Relaxed structures: P4/mmm TiAl(001) on P42/mnm Bi2MgO6(100)

13 cells of TiAl(001) on 2 of Bi2MgO6(100), with [2-30] along [010]; the film is strained by −3.5% and −4.6% in the plane and +4.3% along its normal. The learned potential PET-MAD placed the film on the substrate, for up to three pairs of terminations. DFT then relaxed up to 6 Å on each side of the interface, with the rest of the substrate held and the rest of the film rigid, and the same atoms of each slab alone.

The interface (39 Al, 40 Bi, 20 Mg, 120 O and 39 Ti atoms), relaxed in r2SCAN+rVV10:
258
Lattice="9.6519 0 0 0 9.7636 0 0 0 50.4" pbc="T T F"
O 0.417 8.367 6.562
O 5.243 8.367 6.562
O 4.295 9.166 6.923
O 9.121 9.166 6.923
O 2.982 6.194 7.124
O 7.808 6.194 7.124
Bi 2.434 7.954 7.985
Bi 7.26 7.954 7.985
Bi 2.457 1.627 8.107
Bi 7.283 1.627 8.107
Mg 2.328 4.993 8.516
Mg 7.154 4.993 8.516
O 1.436 3.274 8.899
O 6.262 3.274 8.899
O 1.54 9.762 8.979
O 6.367 9.762 8.979
O 1.403 6.548 9.166
O 6.229 6.548 9.166
O 3.96 1.64 9.549
O 8.786 1.64 9.549
O 3.925 4.832 9.613
O 8.751 4.832 9.613
O 3.859 8.112 9.577
O 8.685 8.112 9.577
Mg 0.007 9.736 10.502
Mg 4.833 9.736 10.502
Bi 0.037 3.242 10.599
Bi 4.863 3.242 10.599
Bi 4.788 6.547 10.617
Bi 9.614 6.547 10.617
O 0.978 1.598 11.422
O 5.803 1.598 11.422
O 0.997 4.881 11.472
O 5.823 4.881 11.472
O 0.891 8.175 11.532
O 5.717 8.175 11.532
O 3.352 0.003 12.002
O 8.178 0.003 12.002
O 3.339 3.256 12.026
O 8.165 3.256 12.026
O 3.304 6.475 12.05
O 8.13 6.475 12.05
Bi 2.413 1.628 12.995
Bi 7.239 1.628 12.995
Mg 2.413 4.882 12.995
Mg 7.239 4.882 12.995
Bi 2.413 8.135 12.995
Bi 7.239 8.135 12.995
O 1.458 0 13.949
O 6.284 0 13.949
O 1.486 3.273 13.921
O 6.312 3.273 13.921
O 1.486 6.491 13.921
O 6.312 6.491 13.921
O 3.899 1.609 14.481
O 8.725 1.609 14.481
O 3.871 4.882 14.453
O 8.697 4.882 14.453
O 3.899 8.155 14.481
O 8.725 8.155 14.481
Mg 0 0 15.408
Mg 4.826 0 15.408
Bi 0 3.253 15.408
Bi 4.826 3.253 15.408
Bi 0 6.51 15.408
Bi 4.826 6.51 15.408
O 0.927 1.609 16.334
O 5.753 1.609 16.334
O 0.927 8.155 16.334
O 5.753 8.155 16.334
O 0.955 4.882 16.362
O 5.781 4.882 16.362
O 3.368 0 16.866
O 8.194 0 16.866
O 3.34 3.273 16.894
O 8.166 3.273 16.894
O 3.34 6.491 16.894
O 8.166 6.491 16.894
Bi 2.413 1.628 17.821
Bi 7.239 1.628 17.821
Mg 2.413 4.882 17.821
Mg 7.239 4.882 17.821
Bi 2.413 8.135 17.821
Bi 7.239 8.135 17.821
O 1.486 3.273 18.747
O 6.312 3.273 18.747
O 1.486 6.491 18.747
O 6.312 6.491 18.747
O 1.458 0 18.775
O 6.284 0 18.775
O 3.899 1.609 19.307
O 8.725 1.609 19.307
O 3.871 4.882 19.279
O 8.697 4.882 19.279
O 3.899 8.155 19.307
O 8.725 8.155 19.307
Mg 0 0 20.234
Mg 4.826 0 20.234
Bi 0 3.253 20.234
Bi 4.826 3.253 20.234
Bi 0 6.51 20.234
Bi 4.826 6.51 20.234
O 0.927 1.609 21.16
O 5.753 1.609 21.16
O 0.955 4.882 21.188
O 5.781 4.882 21.188
O 0.927 8.155 21.16
O 5.753 8.155 21.16
O 3.368 0 21.692
O 8.194 0 21.692
O 3.34 3.273 21.72
O 8.166 3.273 21.72
O 3.34 6.491 21.72
O 8.166 6.491 21.72
Bi 2.413 1.628 22.647
Bi 7.239 1.628 22.647
Mg 2.413 4.882 22.647
Mg 7.239 4.882 22.647
Bi 2.413 8.135 22.647
Bi 7.239 8.135 22.647
O 1.458 0 23.601
O 6.284 0 23.601
O 1.486 3.273 23.573
O 6.312 3.273 23.573
O 1.486 6.491 23.573
O 6.312 6.491 23.573
O 3.899 1.609 24.133
O 8.725 1.609 24.133
O 3.871 4.882 24.105
O 8.697 4.882 24.105
O 3.899 8.155 24.133
O 8.725 8.155 24.133
Mg 0 0 25.06
Mg 4.826 0 25.06
Bi 0 3.253 25.06
Bi 4.826 3.253 25.06
Bi 0 6.51 25.06
Bi 4.826 6.51 25.06
O 1.027 1.581 25.985
O 5.856 1.607 25.996
O 0.969 4.882 25.96
O 5.808 4.9 26.006
O 0.885 8.114 26.094
O 5.679 8.114 26.116
O 8.331 3.322 26.705
O 3.51 3.352 26.709
O 3.417 6.346 26.654
O 8.195 6.413 26.68
O 8.48 9.759 26.909
O 3.757 0.104 26.996
Mg 2.305 4.82 27.327
Bi 2.518 1.701 27.39
Mg 7.182 4.83 27.432
Bi 7.332 1.68 27.467
Bi 2.388 7.88 27.607
Bi 7.088 7.883 27.649
O 1.494 3.274 28.385
O 6.311 3.315 28.417
O 1.409 6.171 28.525
Mg 9.372 9.563 28.686
O 6.46 6.127 28.817
O 1.512 0.496 28.88
Mg 4.396 9.722 28.926
O 6.192 0.653 29.115
O 8.67 1.564 29.249
O 3.717 1.78 29.427
O 4.153 7.935 29.533
Bi 0.807 2.252 30.047
O 9.079 8.171 30.036
Bi 5.561 2.442 30.115
O 9.017 4.391 30.284
Bi 1.3 5.643 30.507
Bi 5.221 6.45 30.473
Ti 9.158 7.989 31.751
Ti 8.42 4.247 31.944
O 9.476 0.014 32.493
O 8.041 2.382 32.472
O 6.565 4.707 32.547
O 0.551 3.98 32.681
O 5.76 0.915 32.757
O 2.113 1.649 32.837
O 2.827 5.503 32.814
Ti 7.704 0.472 33.393
Ti 0.157 2.087 33.428
Ti 7.229 6.419 33.447
Ti 5.517 8.71 33.406
Ti 3.934 1.25 33.521
Ti 6.307 2.83 33.461
Ti 2.381 3.615 33.479
Ti 4.753 5.096 33.454
Ti 0.714 5.884 33.48
Ti 3.107 7.332 33.559
Ti 1.498 9.547 33.569
Al 4.322 3.173 35.479
Al 5.095 6.9 35.5
Al 7.337 8.421 35.533
Al 3.585 9.188 35.527
Al 5.828 0.889 35.623
Al 8.021 2.394 35.642
Al 6.539 4.644 35.649
Al 2.824 5.417 35.643
Al 1.304 7.676 35.602
Al 9.496 0.224 35.685
Al 2.08 1.681 35.661
Al 0.623 3.888 35.675
Al 8.782 6.13 35.684
Ti 0.969 5.795 37.746
Ti 6.928 6.551 37.692
Ti 3.223 7.303 37.726
Ti 5.427 8.781 37.744
Ti 1.725 9.543 37.74
Ti 7.646 0.517 37.765
Ti 3.957 1.27 37.764
Ti 0.238 2.042 37.798
Ti 6.163 2.779 37.765
Ti 2.491 3.535 37.785
Ti 8.392 4.276 37.799
Ti 4.696 5.042 37.768
Ti 9.144 8.054 37.777
Al 9.517 0.156 39.828
Al 5.805 0.907 39.828
Al 2.093 1.658 39.828
Al 8.033 2.409 39.828
Al 4.32 3.16 39.828
Al 0.608 3.911 39.828
Al 6.548 4.662 39.828
Al 2.835 5.413 39.828
Al 8.775 6.164 39.828
Al 5.063 6.915 39.828
Al 1.35 7.666 39.828
Al 7.29 8.417 39.828
Al 3.578 9.168 39.828
Ti 7.663 0.53 41.939
Ti 3.95 1.282 41.939
Ti 0.238 2.033 41.939
Ti 6.178 2.784 41.939
Ti 2.465 3.535 41.939
Ti 8.405 4.286 41.939
Ti 4.693 5.037 41.939
Ti 0.98 5.788 41.939
Ti 6.92 6.539 41.939
Ti 3.208 7.29 41.939
Ti 9.148 8.041 41.939
Ti 5.435 8.792 41.939
Ti 1.723 9.543 41.939
Al 9.514 0.151 43.963
Al 5.801 0.902 43.963
Al 2.089 1.654 43.963
Al 8.029 2.405 43.963
Al 4.316 3.156 43.963
Al 0.604 3.907 43.963
Al 6.544 4.658 43.963
Al 2.832 5.409 43.963
Al 8.771 6.16 43.963
Al 5.059 6.911 43.963
Al 1.347 7.662 43.963
Al 7.286 8.413 43.963
Al 3.574 9.164 43.963

The strained slab of P4/mmm TiAl(001) alone (39 Al and 39 Ti atoms), relaxed in r2SCAN+rVV10:
78
Lattice="9.6519 0 0 0 9.7636 0 0 0 24" pbc="T T F"
Ti 7.61 0.462 6.799
Ti 3.898 1.213 6.799
Ti 0.186 1.964 6.799
Ti 6.125 2.715 6.799
Ti 2.413 3.466 6.799
Ti 8.353 4.217 6.799
Ti 4.641 4.968 6.799
Ti 0.928 5.719 6.799
Ti 6.868 6.47 6.799
Ti 3.156 7.221 6.799
Ti 9.095 7.972 6.799
Ti 5.383 8.723 6.799
Ti 1.671 9.475 6.799
Al 9.466 0.086 8.828
Al 5.754 0.837 8.828
Al 2.042 1.588 8.828
Al 7.981 2.339 8.828
Al 4.269 3.091 8.828
Al 0.557 3.841 8.828
Al 6.497 4.593 8.828
Al 2.784 5.344 8.828
Al 8.724 6.095 8.828
Al 5.012 6.846 8.828
Al 1.299 7.597 8.828
Al 7.239 8.348 8.828
Al 3.527 9.099 8.828
Ti 7.61 0.462 10.95
Ti 3.898 1.213 10.95
Ti 0.186 1.964 10.95
Ti 6.125 2.715 10.95
Ti 2.413 3.466 10.95
Ti 8.353 4.217 10.95
Ti 4.64 4.968 10.95
Ti 0.928 5.719 10.95
Ti 6.868 6.47 10.95
Ti 3.155 7.221 10.95
Ti 9.095 7.972 10.95
Ti 5.383 8.723 10.95
Ti 1.671 9.475 10.95
Al 9.466 0.086 13.032
Al 5.754 0.838 13.032
Al 2.042 1.589 13.032
Al 7.981 2.34 13.032
Al 4.269 3.091 13.032
Al 0.557 3.842 13.032
Al 6.496 4.593 13.032
Al 2.784 5.344 13.032
Al 8.724 6.095 13.032
Al 5.012 6.846 13.032
Al 1.299 7.597 13.032
Al 7.239 8.348 13.032
Al 3.527 9.099 13.032
Ti 7.611 0.461 15.143
Ti 3.899 1.212 15.143
Ti 0.187 1.963 15.143
Ti 6.126 2.714 15.143
Ti 2.414 3.465 15.143
Ti 8.354 4.216 15.143
Ti 4.641 4.967 15.143
Ti 0.929 5.718 15.143
Ti 6.869 6.47 15.143
Ti 3.157 7.221 15.143
Ti 9.096 7.972 15.143
Ti 5.384 8.723 15.143
Ti 1.672 9.474 15.143
Al 9.462 0.082 17.167
Al 5.75 0.833 17.167
Al 2.038 1.584 17.167
Al 7.978 2.335 17.167
Al 4.265 3.086 17.167
Al 0.553 3.837 17.167
Al 6.493 4.588 17.167
Al 2.78 5.34 17.167
Al 8.72 6.091 17.167
Al 5.008 6.842 17.167
Al 1.295 7.593 17.167
Al 7.235 8.344 17.167
Al 3.523 9.095 17.167

The interface (39 Al, 40 Bi, 20 Mg, 120 O and 39 Ti atoms), relaxed in r2SCAN+rVV10:
258
Lattice="9.6519 0 0 0 9.7636 0 0 0 50.4" pbc="T T F"
O 3.228 0.003 6.943
O 8.054 0.003 6.943
O 3.101 3.218 6.971
O 7.927 3.218 6.971
O 3.107 6.549 6.972
O 7.933 6.549 6.972
Bi 2.489 1.655 8.022
Bi 7.315 1.655 8.022
Mg 2.482 4.885 8.006
Mg 7.308 4.885 8.006
Bi 2.491 8.113 8.022
Bi 7.317 8.113 8.022
O 1.325 0 8.796
O 6.151 0 8.796
O 1.348 3.26 8.876
O 6.174 3.26 8.876
O 1.346 6.506 8.873
O 6.172 6.506 8.873
O 3.821 4.882 9.521
O 8.647 4.882 9.521
O 3.851 1.59 9.563
O 8.677 1.59 9.563
O 3.849 8.175 9.565
O 8.675 8.175 9.565
Mg 0.003 0 10.456
Mg 4.829 0 10.456
Bi 4.823 3.255 10.457
Bi 9.649 3.255 10.457
Bi 4.823 6.511 10.455
Bi 9.649 6.511 10.455
O 0.953 1.609 11.348
O 5.779 1.609 11.348
O 0.952 8.155 11.35
O 5.778 8.155 11.35
O 0.958 4.883 11.393
O 5.784 4.883 11.393
O 3.371 0 11.925
O 8.197 0 11.925
O 3.345 3.265 11.936
O 8.171 3.265 11.936
O 3.345 6.498 11.936
O 8.171 6.498 11.936
Bi 2.413 1.628 12.867
Bi 7.239 1.628 12.867
Mg 2.413 4.882 12.867
Mg 7.239 4.882 12.867
Bi 2.413 8.135 12.867
Bi 7.239 8.135 12.867
O 1.458 0 13.822
O 6.284 0 13.822
O 1.486 3.273 13.794
O 6.312 3.273 13.794
O 1.486 6.491 13.794
O 6.312 6.491 13.794
O 3.871 4.882 14.326
O 8.697 4.882 14.326
O 3.899 1.609 14.354
O 8.725 1.609 14.354
O 3.899 8.155 14.354
O 8.725 8.155 14.354
Mg 0 0 15.28
Mg 4.826 0 15.28
Bi 0 3.253 15.28
Bi 4.826 3.253 15.28
Bi 0 6.51 15.28
Bi 4.826 6.51 15.28
O 0.927 1.609 16.207
O 5.753 1.609 16.207
O 0.955 4.882 16.235
O 5.781 4.882 16.235
O 0.927 8.155 16.207
O 5.753 8.155 16.207
O 3.368 0 16.739
O 8.194 0 16.739
O 3.34 3.273 16.767
O 8.166 3.273 16.767
O 3.34 6.491 16.767
O 8.166 6.491 16.767
Bi 2.413 1.628 17.693
Bi 7.239 1.628 17.693
Mg 2.413 4.882 17.693
Mg 7.239 4.882 17.693
Bi 2.413 8.135 17.693
Bi 7.239 8.135 17.693
O 1.458 0 18.648
O 6.284 0 18.648
O 1.486 3.273 18.62
O 6.312 3.273 18.62
O 1.486 6.491 18.62
O 6.312 6.491 18.62
O 3.899 1.609 19.18
O 8.725 1.609 19.18
O 3.871 4.882 19.152
O 8.697 4.882 19.152
O 3.899 8.155 19.18
O 8.725 8.155 19.18
Mg 0 0 20.106
Mg 4.826 0 20.106
Bi 0 3.253 20.106
Bi 4.826 3.253 20.106
Bi 0 6.51 20.106
Bi 4.826 6.51 20.106
O 0.927 1.609 21.033
O 5.753 1.609 21.033
O 0.927 8.155 21.033
O 5.753 8.155 21.033
O 0.955 4.882 21.061
O 5.781 4.882 21.061
O 3.368 0 21.565
O 8.194 0 21.565
O 3.34 3.273 21.593
O 8.166 3.273 21.593
O 3.34 6.491 21.593
O 8.166 6.491 21.593
Bi 2.413 1.628 22.519
Bi 7.239 1.628 22.519
Mg 2.413 4.882 22.519
Mg 7.239 4.882 22.519
Bi 2.413 8.135 22.519
Bi 7.239 8.135 22.519
O 1.486 3.273 23.446
O 6.312 3.273 23.446
O 1.486 6.491 23.446
O 6.312 6.491 23.446
O 1.458 0 23.474
O 6.284 0 23.474
O 3.899 1.609 24.006
O 8.725 1.609 24.006
O 3.871 4.882 23.978
O 8.697 4.882 23.978
O 3.899 8.155 24.006
O 8.725 8.155 24.006
Mg 0 0 24.932
Mg 4.826 0 24.932
Bi 0 3.253 24.932
Bi 4.826 3.253 24.932
Bi 0 6.51 24.932
Bi 4.826 6.51 24.932
O 1.095 8.101 25.653
O 1.042 4.889 25.828
O 5.798 4.872 25.874
O 5.899 8.149 25.907
O 0.709 1.603 25.956
O 5.687 1.586 26.019
O 3.345 3.289 26.535
O 8.352 3.567 26.5
O 3.477 6.449 26.616
O 8.307 6.387 26.617
O 3.609 9.711 26.577
O 8.862 9.354 27.08
Bi 7.635 1.729 27.193
Bi 2.329 8.054 27.328
Bi 2.24 1.724 27.377
Mg 2.348 4.867 27.366
Mg 7.149 4.862 27.364
Bi 7.325 7.99 27.438
Mg 4.985 0.606 27.716
O 6.285 3.189 28.193
O 6.202 6.401 28.325
O 1.403 3.418 28.54
O 1.489 6.249 28.529
O 6.455 9.481 28.546
Mg 9.198 9.631 29.113
O 8.585 1.694 29.337
O 4.094 1.351 29.398
O 8.563 7.814 29.367
O 1.428 0.152 29.645
O 8.546 4.779 29.608
O 4.171 4.667 29.686
O 3.651 8.215 29.873
Bi 5.468 3.035 30.04
Bi 0.162 3.134 30.13
Bi 0.203 6.391 30.089
Bi 5.112 6.523 30.067
Ti 3.048 0.066 30.296
O 2.558 0.065 32.181
O 3.958 2.605 32.248
O 7.018 6.758 32.339
O 8.514 9.193 32.316
O 7.704 2.982 32.415
O 3.305 6.288 32.419
Ti 7.42 4.845 33.033
Ti 8.087 1.167 33.126
Ti 5.709 2.591 33.117
Ti 0.077 3.389 33.106
Ti 3.573 4.367 33.062
Ti 1.384 5.894 33.076
Ti 3.123 8.176 33.109
Ti 6.545 8.758 33.108
Ti 0.737 9.474 33.134
Ti 2.483 1.812 33.221
Ti 5.23 6.502 33.185
Ti 8.735 7.341 33.153
Al 5.53 4.586 35.139
Al 9.213 5.344 35.14
Al 6.257 0.851 35.223
Al 0.339 1.572 35.167
Al 1.842 3.88 35.16
Al 1.078 7.628 35.173
Al 2.558 0.079 35.343
Al 7.753 3.083 35.274
Al 3.3 6.116 35.3
Al 7.005 6.849 35.306
Al 4.797 8.339 35.269
Al 8.476 9.112 35.3
Al 4.039 2.374 35.357
Ti 4.415 0.467 37.426
Ti 8.132 1.239 37.41
Ti 2.174 1.978 37.375
Ti 5.883 2.727 37.382
Ti 9.622 3.486 37.36
Ti 3.647 4.242 37.422
Ti 7.391 4.957 37.407
Ti 1.42 5.734 37.368
Ti 5.166 6.461 37.412
Ti 8.85 7.216 37.392
Ti 2.927 7.975 37.394
Ti 6.627 8.747 37.387
Ti 0.687 9.474 37.414
Al 2.55 0.095 39.462
Al 6.263 0.846 39.462
Al 0.323 1.597 39.462
Al 4.035 2.348 39.462
Al 7.748 3.099 39.462
Al 1.808 3.85 39.462
Al 5.52 4.601 39.462
Al 9.232 5.352 39.462
Al 3.293 6.103 39.462
Al 7.005 6.854 39.462
Al 1.065 7.606 39.462
Al 4.778 8.357 39.462
Al 8.49 9.108 39.462
Ti 4.408 0.471 41.573
Ti 8.12 1.222 41.573
Ti 2.18 1.974 41.573
Ti 5.893 2.725 41.573
Ti 9.605 3.476 41.573
Ti 3.665 4.227 41.573
Ti 7.378 4.978 41.573
Ti 1.438 5.729 41.573
Ti 5.15 6.48 41.573
Ti 8.862 7.231 41.573
Ti 2.923 7.982 41.573
Ti 6.635 8.733 41.573
Ti 0.695 9.484 41.573
Al 2.546 0.099 43.597
Al 6.259 0.85 43.597
Al 0.319 1.601 43.597
Al 4.031 2.353 43.597
Al 7.744 3.103 43.597
Al 1.804 3.854 43.597
Al 5.516 4.606 43.597
Al 9.229 5.357 43.597
Al 3.289 6.108 43.597
Al 7.001 6.859 43.597
Al 1.062 7.61 43.597
Al 4.774 8.361 43.597
Al 8.486 9.112 43.597
